Relaxed structures from a DFT study of an adlayer of acac on Ru(10-11)

They can include metastable forms and reference structures, such as a clean host or a free molecule. Learned potentials proposed many of the starting structures, and made any amorphous part.

A slab (C25H35O10Ru96), relaxed in rev-vdW-DF2 with the first 48 atoms held:
166
Lattice="12.7002 0 0 -2.2867 12.4927 0 0 0 27.5" pbc="T T F"
Ru -0.196 1.928 6
Ru 6.154 1.928 6
Ru 1.54 4.01 6
Ru 7.89 4.01 6
Ru 3.275 6.092 6
Ru 9.625 6.092 6
Ru -1.339 8.174 6
Ru 5.011 8.174 6
Ru 0.396 10.256 6
Ru 6.746 10.256 6
Ru 2.132 12.338 6
Ru 8.482 12.338 6
Ru 2.401 1.528 6.343
Ru 8.751 1.528 6.343
Ru 4.136 3.61 6.343
Ru 10.486 3.61 6.343
Ru -0.478 5.692 6.343
Ru 5.872 5.692 6.343
Ru 1.257 7.774 6.343
Ru 7.607 7.774 6.343
Ru 2.993 9.856 6.343
Ru 9.343 9.856 6.343
Ru -1.622 11.938 6.343
Ru 4.728 11.938 6.343
Ru 4.419 1.61 8.058
Ru 10.769 1.61 8.058
Ru -0.196 3.692 8.058
Ru 6.154 3.692 8.058
Ru 1.54 5.774 8.058
Ru 7.89 5.774 8.058
Ru 3.275 7.856 8.058
Ru 9.625 7.856 8.058
Ru -1.339 9.939 8.058
Ru 5.011 9.939 8.058
Ru 0.396 12.021 8.058
Ru 6.746 12.021 8.058
Ru 0.665 1.21 8.401
Ru 7.015 1.21 8.401
Ru 2.401 3.292 8.401
Ru 8.751 3.292 8.401
Ru 4.136 5.374 8.401
Ru 10.486 5.374 8.401
Ru -0.478 7.456 8.401
Ru 5.872 7.456 8.401
Ru 1.257 9.539 8.401
Ru 7.607 9.539 8.401
Ru 2.993 11.621 8.401
Ru 9.343 11.621 8.401
Ru 10.755 3.397 10.136
Ru -0.214 5.457 10.145
Ru 6.148 5.467 10.13
Ru 1.528 7.533 10.14
Ru 7.888 7.531 10.124
Ru 3.269 9.63 10.143
Ru 9.622 9.625 10.136
Ru 5.004 11.702 10.13
Ru 2.651 1.307 10.174
Ru 9.03 1.318 10.16
Ru 4.4 3.393 10.162
Ru -1.344 11.713 10.161
Ru 5.894 9.236 10.449
Ru 5.275 0.915 10.493
Ru 11.621 0.927 10.503
Ru 7.004 2.95 10.483
Ru 0.659 2.975 10.529
Ru 8.73 5.048 10.482
Ru 2.374 5.059 10.491
Ru 10.48 7.149 10.464
Ru 4.124 7.156 10.456
Ru -0.472 9.248 10.473
Ru 1.256 11.31 10.508
Ru 7.617 11.3 10.481
Ru 10.774 5.128 12.145
Ru 4.407 5.178 12.123
Ru -0.165 7.17 12.096
Ru 6.179 7.178 12.086
Ru 1.561 9.246 12.144
Ru 7.902 9.241 12.144
Ru 9.634 11.346 12.116
Ru 3.303 11.375 12.126
Ru 0.961 0.945 12.213
Ru 7.328 0.928 12.187
Ru 8.988 3.035 12.217
Ru 2.738 3.051 12.182
Ru 9.936 0.519 12.447
Ru 5.341 2.651 12.437
Ru 7.028 4.774 12.434
Ru 5.873 10.955 12.382
Ru 3.617 0.564 12.457
Ru 11.626 2.643 12.456
Ru 0.683 4.704 12.479
Ru 2.405 6.846 12.549
Ru 8.729 6.813 12.541
Ru 4.203 8.947 12.538
Ru 10.538 8.9 12.51
Ru -0.455 10.966 12.457
H 12.596 0.219 13.705
H 1.973 2.451 13.873
O 6.628 3.444 13.952
O 9.983 5.975 14.034
O 3.786 6.066 14.004
O 1.903 8.313 14.038
O 8.282 8.311 14.026
C 7.867 2.741 14.114
C 7.513 1.287 14.353
C 3.052 9.004 14.405
C 9.464 8.957 14.384
O 9.742 0.458 14.522
O 3.896 0.962 14.508
O 11.814 2.537 14.523
C 2.755 3.013 14.505
O 1.246 4.792 14.469
C 4.628 6.955 14.531
O -0.467 11.188 14.516
C 0.53 0.66 14.577
C 10.679 8.188 14.64
C 10.786 6.776 14.688
C 4.288 8.319 14.696
H 6.527 1.161 14.819
H 1.883 10.778 14.777
H 8.549 10.878 14.831
C 8.512 0.419 14.892
H 6.031 5.388 15.036
C 3.671 2.089 15.084
C 2.189 4.188 15.082
H 8.737 4.456 15.127
C -0.183 1.725 15.21
H -1.254 8.726 15.206
C 2.73 10.236 15.217
C -0.912 12.186 15.185
C 8.634 3.374 15.273
C 5.77 6.406 15.348
H 6.66 7.049 15.273
H 5.021 8.897 15.265
C 9.175 10.112 15.31
H 3.592 10.91 15.262
H 9.64 2.942 15.353
H -0.873 5.073 15.471
H 6.06 10.901 15.63
C -1.025 6.133 15.703
H 10.102 10.575 15.66
H -0.054 6.644 15.751
C 5.924 11.933 15.996
H 5.2 3.098 16.196
H 8.081 3.185 16.216
H 8.63 9.719 16.19
H 2.456 9.936 16.247
C 4.442 2.312 16.359
C 2.57 4.793 16.408
H 2.191 5.823 16.439
H 5.457 6.388 16.41
H 4.915 12.051 16.405
H 4.96 1.381 16.622
H 3.655 4.805 16.557
C -0.472 12.199 16.628
C -0.233 1.972 16.698
H 11.186 6.226 16.69
H 0.335 11.466 16.749
H 6.666 12.084 16.797
H 2.177 0.693 16.941
H 11.775 2.802 16.887
H 0.754 2.237 17.102
H 12.117 1.079 17.237
H 3.805 2.623 17.197
H 2.117 4.232 17.244
H -1.304 11.924 17.297

A slab (C25H35O10Ru96), relaxed in rev-vdW-DF2 with the first 48 atoms held:
166
Lattice="12.7002 0 0 -2.2867 12.4927 0 0 0 27.5" pbc="T T F"
Ru -0.196 1.928 6
Ru 6.154 1.928 6
Ru 1.54 4.01 6
Ru 7.89 4.01 6
Ru 3.275 6.092 6
Ru 9.625 6.092 6
Ru -1.339 8.174 6
Ru 5.011 8.174 6
Ru 0.396 10.256 6
Ru 6.746 10.256 6
Ru 2.132 12.338 6
Ru 8.482 12.338 6
Ru 2.401 1.528 6.343
Ru 8.751 1.528 6.343
Ru 4.136 3.61 6.343
Ru 10.486 3.61 6.343
Ru -0.478 5.692 6.343
Ru 5.872 5.692 6.343
Ru 1.257 7.774 6.343
Ru 7.607 7.774 6.343
Ru 2.993 9.856 6.343
Ru 9.343 9.856 6.343
Ru -1.622 11.938 6.343
Ru 4.728 11.938 6.343
Ru 4.419 1.61 8.058
Ru 10.769 1.61 8.058
Ru -0.196 3.692 8.058
Ru 6.154 3.692 8.058
Ru 1.54 5.774 8.058
Ru 7.89 5.774 8.058
Ru 3.275 7.856 8.058
Ru 9.625 7.856 8.058
Ru -1.339 9.939 8.058
Ru 5.011 9.939 8.058
Ru 0.396 12.021 8.058
Ru 6.746 12.021 8.058
Ru 0.665 1.21 8.401
Ru 7.015 1.21 8.401
Ru 2.401 3.292 8.401
Ru 8.751 3.292 8.401
Ru 4.136 5.374 8.401
Ru 10.486 5.374 8.401
Ru -0.478 7.456 8.401
Ru 5.872 7.456 8.401
Ru 1.257 9.539 8.401
Ru 7.607 9.539 8.401
Ru 2.993 11.621 8.401
Ru 9.343 11.621 8.401
Ru 9.044 1.319 10.13
Ru -0.216 5.458 10.142
Ru 6.143 5.473 10.135
Ru 1.528 7.531 10.136
Ru 7.878 7.535 10.129
Ru 3.267 9.633 10.146
Ru 9.617 9.624 10.129
Ru 4.993 11.692 10.137
Ru 2.648 1.308 10.181
Ru 4.396 3.396 10.166
Ru 10.743 3.4 10.163
Ru -1.339 11.708 10.16
Ru 5.256 0.917 10.482
Ru 11.635 0.92 10.484
Ru 0.654 2.972 10.529
Ru 7.009 2.977 10.473
Ru 8.724 5.049 10.499
Ru 2.374 5.054 10.489
Ru 10.477 7.15 10.466
Ru 4.127 7.157 10.471
Ru -0.475 9.245 10.475
Ru 5.878 9.237 10.476
Ru 1.252 11.312 10.509
Ru 7.605 11.288 10.471
Ru 7.31 0.957 12.092
Ru 10.786 5.133 12.15
Ru 4.403 5.17 12.131
Ru -0.167 7.173 12.09
Ru 6.178 7.175 12.099
Ru 1.554 9.249 12.142
Ru 7.9 9.239 12.142
Ru 9.634 11.345 12.102
Ru 3.301 11.378 12.134
Ru 0.963 0.938 12.211
Ru 9.043 3.007 12.237
Ru 2.736 3.052 12.19
Ru 9.931 0.487 12.391
Ru 5.362 2.656 12.43
Ru 3.615 0.564 12.472
Ru 11.644 2.627 12.461
Ru 0.681 4.706 12.472
Ru 7.011 4.741 12.45
Ru 2.398 6.845 12.536
Ru 8.742 6.82 12.534
Ru 10.528 8.911 12.509
Ru 4.194 8.952 12.542
Ru -0.455 10.96 12.461
Ru 5.895 10.996 12.453
H 12.595 0.22 13.7
H 1.91 2.49 13.837
O 10.041 6.036 14.014
O 3.753 6.063 14.004
O 1.866 8.289 14.021
O 8.233 8.292 14.02
C 7.885 0.814 14.127
O 6.552 3.536 14.133
O 6.562 12.259 14.071
C 8.571 2.13 14.234
C 7.873 3.366 14.421
C 2.99 8.982 14.442
C 9.382 8.988 14.381
O 3.752 0.925 14.538
O 11.776 2.497 14.544
C 2.697 3.016 14.505
O 1.223 4.82 14.459
C 4.579 6.955 14.541
O -0.502 11.154 14.52
C 0.506 0.631 14.601
C 10.807 6.872 14.672
C 4.242 8.319 14.692
C 10.618 8.275 14.658
H 9.528 2.094 14.774
H 8.266 10.796 14.833
H 1.994 10.868 14.887
H 3.901 12.207 14.879
C 3.507 2.033 15.135
C 2.15 4.2 15.08
H 5.919 5.38 15.112
C 6.835 0.546 15.169
C -0.202 1.695 15.231
H -1.342 8.845 15.227
C -0.96 12.133 15.206
H 6.206 1.431 15.292
H 6.601 7.036 15.292
H 4.97 8.904 15.261
C 9.027 10.145 15.285
H 8.142 5.32 15.363
C 5.697 6.416 15.386
C 2.609 10.102 15.377
C 8.387 4.265 15.52
H -0.793 5.211 15.469
H 9.91 10.739 15.533
H 9.474 4.163 15.617
C -0.955 6.274 15.672
H 0.011 6.797 15.661
H 3.496 10.561 15.826
H 7.329 0.312 16.135
H 2.005 9.654 16.189
H 8.611 9.731 16.224
C 2.537 4.814 16.401
H 2.241 5.87 16.385
H 5.377 6.449 16.446
C 4.105 2.167 16.514
H 4.924 2.906 16.495
H 7.918 3.929 16.466
H 3.614 4.744 16.59
C -0.229 1.968 16.716
H 11.299 6.398 16.677
C -0.589 12.078 16.667
H 4.518 1.199 16.82
H 0.244 11.375 16.786
H 11.768 2.789 16.901
H 1.99 0.562 17.068
H 0.762 2.266 17.09
H 2.009 4.323 17.236
H 12.156 1.082 17.285
H 3.374 2.507 17.259
H -1.441 11.715 17.267

A slab (C30H42O12Ru96), relaxed in rev-vdW-DF2 with the first 48 atoms held:
180
Lattice="12.7002 0 0 -2.2867 12.4927 0 0 0 27.5" pbc="T T F"
Ru -0.196 1.928 6
Ru 6.154 1.928 6
Ru 1.54 4.01 6
Ru 7.89 4.01 6
Ru 3.275 6.092 6
Ru 9.625 6.092 6
Ru -1.339 8.174 6
Ru 5.011 8.174 6
Ru 0.396 10.256 6
Ru 6.746 10.256 6
Ru 2.132 12.338 6
Ru 8.482 12.338 6
Ru 2.401 1.528 6.343
Ru 8.751 1.528 6.343
Ru 4.136 3.61 6.343
Ru 10.486 3.61 6.343
Ru -0.478 5.692 6.343
Ru 5.872 5.692 6.343
Ru 1.257 7.774 6.343
Ru 7.607 7.774 6.343
Ru 2.993 9.856 6.343
Ru 9.343 9.856 6.343
Ru -1.622 11.938 6.343
Ru 4.728 11.938 6.343
Ru 4.419 1.61 8.058
Ru 10.769 1.61 8.058
Ru -0.196 3.692 8.058
Ru 6.154 3.692 8.058
Ru 1.54 5.774 8.058
Ru 7.89 5.774 8.058
Ru 3.275 7.856 8.058
Ru 9.625 7.856 8.058
Ru -1.339 9.939 8.058
Ru 5.011 9.939 8.058
Ru 0.396 12.021 8.058
Ru 6.746 12.021 8.058
Ru 0.665 1.21 8.401
Ru 7.015 1.21 8.401
Ru 2.401 3.292 8.401
Ru 8.751 3.292 8.401
Ru 4.136 5.374 8.401
Ru 10.486 5.374 8.401
Ru -0.478 7.456 8.401
Ru 5.872 7.456 8.401
Ru 1.257 9.539 8.401
Ru 7.607 9.539 8.401
Ru 2.993 11.621 8.401
Ru 9.343 11.621 8.401
Ru 10.761 3.387 10.137
Ru 6.132 5.482 10.142
Ru 7.879 7.529 10.119
Ru 3.24 9.639 10.096
Ru 9.63 9.62 10.13
Ru 5.008 11.707 10.142
Ru 2.653 1.309 10.175
Ru 9.033 1.317 10.155
Ru 4.394 3.393 10.165
Ru -0.205 5.459 10.151
Ru 1.531 7.537 10.153
Ru -1.342 11.71 10.161
Ru 5.281 0.915 10.474
Ru 11.626 0.913 10.501
Ru 0.657 2.971 10.539
Ru 7.003 2.968 10.479
Ru 8.723 5.046 10.473
Ru 2.372 5.052 10.514
Ru 10.484 7.143 10.464
Ru 4.118 7.162 10.5
Ru -0.486 9.247 10.461
Ru 5.877 9.213 10.504
Ru 1.251 11.326 10.485
Ru 7.599 11.287 10.49
Ru 10.782 5.11 12.135
Ru -0.155 7.166 12.11
Ru 7.944 9.234 12.123
Ru 1.597 9.281 12.112
Ru 9.634 11.336 12.111
Ru 3.3 11.36 12.101
Ru 0.956 0.926 12.226
Ru 7.336 0.943 12.163
Ru 2.735 3.047 12.212
Ru 8.988 3.04 12.215
Ru 4.405 5.151 12.154
Ru 6.168 7.179 12.156
Ru 9.941 0.533 12.435
Ru 3.623 0.552 12.435
Ru 5.337 2.633 12.433
Ru 7.032 4.745 12.418
Ru 5.932 10.95 12.433
Ru 11.618 2.628 12.468
Ru 0.676 4.701 12.512
Ru 8.74 6.811 12.516
Ru 10.571 8.886 12.499
Ru 4.173 8.951 12.482
Ru -0.423 10.942 12.452
Ru 2.399 6.859 12.623
H 12.596 0.084 13.627
H 1.931 2.278 13.735
O 6.59 3.449 13.951
O 3.623 5.848 14.025
O 9.923 5.935 14.005
O 8.365 8.344 13.994
C 7.853 2.803 14.124
C 7.565 1.317 14.289
O 6.224 7.07 14.288
O 1.489 7.721 14.368
C 9.552 8.943 14.375
O 9.765 0.455 14.523
O 3.833 0.843 14.466
O 11.727 2.389 14.541
C 2.596 2.827 14.549
O 0.996 4.535 14.544
C 4.596 8.78 14.54
O 5.719 10.876 14.469
O -0.413 11.125 14.514
C 0.479 0.534 14.552
C 10.734 8.106 14.607
C 4.569 10.21 14.555
C 10.719 6.689 14.711
H 6.59 1.2 14.791
H 3.26 11.94 14.792
H 8.559 10.783 14.935
C 8.622 0.628 15.028
C 5.762 8.004 14.977
H 3.703 8.352 14.999
H 2.454 10.376 15.003
C 3.486 1.888 15.13
H 8.581 4.567 15.141
C 12.328 1.484 15.207
C 1.755 3.759 15.22
H -1.19 8.601 15.195
C 3.391 10.921 15.174
C -0.945 12.09 15.172
C 8.561 3.481 15.29
C 3.673 5.886 15.319
C 9.282 10.063 15.347
H 9.598 3.127 15.38
H 4.998 4.215 15.361
C 1.823 7.568 15.604
H 10.205 10.579 15.609
H 11.348 4.891 15.662
C 11.463 5.974 15.792
H -0.168 6.208 15.762
C 4.753 5.087 15.976
H 5.684 5.667 16.043
C 2.806 6.683 16.083
H 0.621 9.287 16.057
H 8.014 3.266 16.232
H 5.234 2.266 16.281
C 6.313 8.261 16.345
H 8.86 9.629 16.273
H 3.564 10.987 16.27
H 6.594 9.324 16.406
C 8.456 0.307 16.489
C 4.186 1.973 16.464
H 7.186 7.628 16.549
C 1.133 8.48 16.595
C -0.562 12.106 16.634
H 7.413 0.068 16.725
C 11.922 1.391 16.661
C 1.553 3.808 16.721
H 0.386 11.566 16.747
H 11.481 0.401 16.85
H 11.062 6.283 16.775
H 6.822 11.964 16.774
H 4.21 0.972 16.916
H 11.169 2.163 16.863
H 0.542 4.18 16.925
H 1.841 0.627 17.03
H 4.466 4.789 16.993
H 8.74 1.194 17.082
H 5.525 8.088 17.099
H 3.754 2.689 17.166
H 1.668 2.82 17.18
H 2.26 4.492 17.209
H 2.973 6.683 17.163
H 0.396 7.927 17.198
H -1.328 11.594 17.242
H 1.866 8.916 17.291
H 0.052 1.521 17.363

A slab (C30H42O12Ru96), relaxed in rev-vdW-DF2 with the first 48 atoms held:
180
Lattice="12.7002 0 0 -2.2867 12.4927 0 0 0 27.5" pbc="T T F"
Ru -0.196 1.928 6
Ru 6.154 1.928 6
Ru 1.54 4.01 6
Ru 7.89 4.01 6
Ru 3.275 6.092 6
Ru 9.625 6.092 6
Ru -1.339 8.174 6
Ru 5.011 8.174 6
Ru 0.396 10.256 6
Ru 6.746 10.256 6
Ru 2.132 12.338 6
Ru 8.482 12.338 6
Ru 2.401 1.528 6.343
Ru 8.751 1.528 6.343
Ru 4.136 3.61 6.343
Ru 10.486 3.61 6.343
Ru -0.478 5.692 6.343
Ru 5.872 5.692 6.343
Ru 1.257 7.774 6.343
Ru 7.607 7.774 6.343
Ru 2.993 9.856 6.343
Ru 9.343 9.856 6.343
Ru -1.622 11.938 6.343
Ru 4.728 11.938 6.343
Ru 4.419 1.61 8.058
Ru 10.769 1.61 8.058
Ru -0.196 3.692 8.058
Ru 6.154 3.692 8.058
Ru 1.54 5.774 8.058
Ru 7.89 5.774 8.058
Ru 3.275 7.856 8.058
Ru 9.625 7.856 8.058
Ru -1.339 9.939 8.058
Ru 5.011 9.939 8.058
Ru 0.396 12.021 8.058
Ru 6.746 12.021 8.058
Ru 0.665 1.21 8.401
Ru 7.015 1.21 8.401
Ru 2.401 3.292 8.401
Ru 8.751 3.292 8.401
Ru 4.136 5.374 8.401
Ru 10.486 5.374 8.401
Ru -0.478 7.456 8.401
Ru 5.872 7.456 8.401
Ru 1.257 9.539 8.401
Ru 7.607 9.539 8.401
Ru 2.993 11.621 8.401
Ru 9.343 11.621 8.401
Ru 10.754 3.391 10.136
Ru -0.211 5.459 10.147
Ru 6.143 5.468 10.128
Ru 1.523 7.536 10.145
Ru 7.891 7.53 10.117
Ru 3.261 9.623 10.133
Ru 9.633 9.623 10.132
Ru 2.649 1.313 10.167
Ru 9.027 1.31 10.169
Ru 4.399 3.385 10.159
Ru -1.346 11.716 10.156
Ru 5.003 11.713 10.166
Ru 5.289 0.887 10.508
Ru 11.624 0.921 10.5
Ru 7.003 2.945 10.482
Ru 0.652 2.979 10.531
Ru 8.728 5.043 10.481
Ru 2.373 5.059 10.5
Ru 10.487 7.146 10.46
Ru 4.111 7.162 10.451
Ru 5.883 9.247 10.469
Ru -0.478 9.256 10.467
Ru 1.264 11.32 10.51
Ru 7.602 11.289 10.492
Ru 10.773 5.126 12.137
Ru 4.418 5.162 12.132
Ru -0.169 7.171 12.102
Ru 6.2 7.167 12.074
Ru 7.935 9.237 12.13
Ru 1.576 9.268 12.13
Ru 9.63 11.347 12.111
Ru 0.951 0.944 12.219
Ru 7.357 0.936 12.216
Ru 2.735 3.063 12.193
Ru 8.981 3.056 12.216
Ru 3.306 11.345 12.178
Ru 9.946 0.531 12.449
Ru 3.594 0.582 12.431
Ru 5.337 2.639 12.434
Ru 7.015 4.79 12.428
Ru 4.206 8.855 12.396
Ru 11.616 2.639 12.459
Ru 0.674 4.708 12.497
Ru 8.732 6.817 12.534
Ru 10.555 8.895 12.506
Ru 5.924 10.915 12.496
Ru -0.444 10.965 12.452
Ru 2.396 6.85 12.575
H 12.598 0.16 13.669
H 1.942 2.395 13.789
O 6.565 3.477 13.941
O 3.657 5.928 13.964
O 9.958 5.95 14.013
O 8.317 8.334 14.019
H 3.035 10.166 14.033
H 3.372 12.018 14.008
C 7.856 2.896 14.12
O 1.623 7.919 14.238
O 5.13 8.25 14.229
C 7.638 1.394 14.339
C 9.521 8.95 14.367
O 9.85 0.559 14.539
O 3.839 0.942 14.467
O 11.782 2.499 14.53
C 2.644 2.946 14.544
O 1.08 4.679 14.53
O -0.41 11.198 14.519
C 0.512 0.626 14.557
C 10.713 8.136 14.623
C 5.738 10.515 14.65
C 10.751 6.723 14.706
C 3.218 11.089 14.662
H 6.695 1.271 14.902
H 8.651 10.878 14.852
C 5.754 9.072 14.958
C 8.759 0.85 15.101
C 3.558 2.021 15.108
H 8.473 4.723 15.09
C -0.272 1.634 15.208
C 1.898 3.963 15.201
C 3.892 6.216 15.204
H -1.221 8.648 15.21
H 6.58 10.963 15.193
C -0.905 12.184 15.175
C 8.526 3.644 15.27
H 5.981 5.914 15.285
C 9.304 10.115 15.3
H 2.331 11.298 15.267
H 9.587 3.369 15.361
C 4.466 10.93 15.434
H 5.051 4.462 15.535
C 2.053 7.902 15.462
H 11.622 4.97 15.568
H 10.261 10.573 15.554
C 5.077 5.528 15.787
C 11.538 6.041 15.777
H 0.74 9.551 15.838
H -0.158 6.472 15.861
C 3.094 7.101 15.943
H 5.358 2.493 16.128
H 7.011 7.726 16.063
H 8.002 3.42 16.22
C 6.328 8.566 16.25
H 8.845 9.749 16.235
C 4.339 2.156 16.39
C 1.357 8.846 16.41
C 8.719 0.75 16.603
C -0.486 12.227 16.625
C 12.167 1.686 16.694
C 1.901 4.201 16.694
H 11.013 6.193 16.74
O 4.486 11.077 16.657
H 6.845 9.359 16.797
H 0.409 11.608 16.756
H 4.446 1.163 16.85
H 11.488 2.522 16.899
H 1.079 4.88 16.949
H 5.164 5.674 16.872
H 5.495 8.207 16.876
H 11.694 0.747 17.02
H 2.025 0.751 16.965
H 7.697 0.77 16.993
H 9.27 1.612 17.012
H 2.835 4.662 17.038
H 3.346 7.219 16.998
H 2.091 9.401 17.015
H 6.93 12.327 16.95
H 3.926 2.862 17.114
H 0.709 8.287 17.107
H 1.775 3.262 17.249
H 0.374 1.817 17.294
H -1.283 11.825 17.274

A slab (C30H42O12Ru96), relaxed in rev-vdW-DF2 with the first 48 atoms held:
180
Lattice="12.7002 0 0 -2.2867 12.4927 0 0 0 27.5" pbc="T T F"
Ru -0.196 1.928 6
Ru 6.154 1.928 6
Ru 1.54 4.01 6
Ru 7.89 4.01 6
Ru 3.275 6.092 6
Ru 9.625 6.092 6
Ru -1.339 8.174 6
Ru 5.011 8.174 6
Ru 0.396 10.256 6
Ru 6.746 10.256 6
Ru 2.132 12.338 6
Ru 8.482 12.338 6
Ru 2.401 1.528 6.343
Ru 8.751 1.528 6.343
Ru 4.136 3.61 6.343
Ru 10.486 3.61 6.343
Ru -0.478 5.692 6.343
Ru 5.872 5.692 6.343
Ru 1.257 7.774 6.343
Ru 7.607 7.774 6.343
Ru 2.993 9.856 6.343
Ru 9.343 9.856 6.343
Ru -1.622 11.938 6.343
Ru 4.728 11.938 6.343
Ru 4.419 1.61 8.058
Ru 10.769 1.61 8.058
Ru -0.196 3.692 8.058
Ru 6.154 3.692 8.058
Ru 1.54 5.774 8.058
Ru 7.89 5.774 8.058
Ru 3.275 7.856 8.058
Ru 9.625 7.856 8.058
Ru -1.339 9.939 8.058
Ru 5.011 9.939 8.058
Ru 0.396 12.021 8.058
Ru 6.746 12.021 8.058
Ru 0.665 1.21 8.401
Ru 7.015 1.21 8.401
Ru 2.401 3.292 8.401
Ru 8.751 3.292 8.401
Ru 4.136 5.374 8.401
Ru 10.486 5.374 8.401
Ru -0.478 7.456 8.401
Ru 5.872 7.456 8.401
Ru 1.257 9.539 8.401
Ru 7.607 9.539 8.401
Ru 2.993 11.621 8.401
Ru 9.343 11.621 8.401
Ru 9.004 1.308 10.123
Ru 10.753 3.406 10.144
Ru -0.204 5.462 10.144
Ru 1.529 7.541 10.141
Ru 7.883 7.521 10.125
Ru 3.267 9.635 10.149
Ru 9.634 9.626 10.118
Ru 5.005 11.696 10.131
Ru 2.656 1.311 10.181
Ru 4.392 3.398 10.152
Ru 6.141 5.464 10.173
Ru -1.346 11.718 10.157
Ru 5.256 0.922 10.506
Ru 11.62 0.913 10.484
Ru 0.649 2.981 10.521
Ru 6.97 2.98 10.505
Ru 2.383 5.052 10.515
Ru 8.72 5.062 10.475
Ru 10.486 7.149 10.464
Ru 4.135 7.154 10.476
Ru 5.887 9.203 10.478
Ru -0.466 9.256 10.473
Ru 1.271 11.311 10.532
Ru 7.609 11.293 10.453
Ru 9.052 3.025 12.113
Ru 10.78 5.124 12.136
Ru -0.165 7.18 12.096
Ru 7.935 9.25 12.099
Ru 9.605 11.358 12.095
Ru 0.934 0.939 12.205
Ru 2.732 3.049 12.213
Ru 4.452 5.126 12.159
Ru 6.182 7.181 12.156
Ru 1.598 9.298 12.171
Ru 3.339 11.369 12.193
Ru 7.322 0.941 12.253
Ru 9.897 0.579 12.367
Ru 4.197 8.924 12.392
Ru 5.963 10.95 12.42
Ru 3.561 0.565 12.461
Ru 11.604 2.629 12.459
Ru 5.34 2.664 12.474
Ru 0.677 4.707 12.485
Ru 7.076 4.723 12.494
Ru 8.792 6.839 12.524
Ru 2.433 6.851 12.546
Ru 10.561 8.918 12.494
Ru -0.458 10.964 12.458
H 12.522 0.136 13.595
H 1.836 2.364 13.751
O 8.324 8.366 13.94
O 3.537 5.846 13.999
C 6.444 0.037 14.107
O 10.005 6.008 14.051
O 1.658 8.058 14.099
O 5.766 7.537 14.211
C 6.941 1.489 14.271
H 5.379 0.078 14.388
O 5.972 2.408 14.383
C 9.475 9.013 14.357
O 3.576 0.793 14.531
O 11.555 2.355 14.538
O 0.924 4.591 14.511
O 7.407 4.819 14.521
O -0.544 11.13 14.523
C 0.344 0.532 14.57
C 2.453 2.833 14.627
C 10.681 8.237 14.627
O 5.91 11.002 14.557
C 10.768 6.826 14.723
H 8.613 2.699 14.841
H 8.384 10.804 14.888
C 4.913 11.648 14.978
H 8.901 0.955 15.059
C 8.147 1.753 15.145
C 12.169 1.461 15.213
C 3.283 1.846 15.209
C 1.632 3.815 15.241
H -1.273 8.785 15.208
C -1.092 12.081 15.186
C 3.58 6.052 15.271
C 2.037 8.05 15.345
C 9.114 10.108 15.328
H 5.046 4.495 15.418
C 6.277 7.571 15.382
C 7.724 5.473 15.573
H 1.643 10.127 15.601
H 11.622 5.128 15.68
H -0.04 6.572 15.72
H 9.998 10.654 15.655
C -1.078 6.216 15.786
C 2.861 7.078 15.915
H 4.786 9.01 15.892
C 7.256 6.733 15.954
H 9.431 4.25 16.059
C 4.449 5.139 16.077
H 7.84 1.852 16.206
C 1.513 9.189 16.166
H 8.655 9.632 16.215
C 5.717 8.619 16.31
H 0.429 9.082 16.327
H 4.954 2.347 16.395
H 6.438 9.445 16.386
C 4.536 11.601 16.435
C 3.965 1.887 16.554
C 8.592 4.736 16.575
H 3.73 10.866 16.589
C 11.741 1.371 16.662
C 1.347 3.973 16.718
H 3.829 4.517 16.734
H 5.121 5.715 16.727
C -0.753 12.088 16.659
H 6.438 0.085 16.758
H 10.906 2.067 16.816
H 11.224 6.502 16.776
H 0.204 11.573 16.803
H 11.406 0.348 16.901
H 4.125 0.856 16.896
H 0.258 3.922 16.855
H 7.576 7.054 16.949
H 3.036 7.171 16.989
H 1.609 0.61 17.066
H 7.998 3.949 17.066
H 1.661 4.97 17.064
H 2.01 9.249 17.144
H 5.392 11.31 17.058
H -1.522 11.552 17.241
H 3.443 2.45 17.332
H 1.807 3.208 17.349
H 8.978 5.413 17.348
H 5.538 8.215 17.318
H -0.157 1.625 17.367
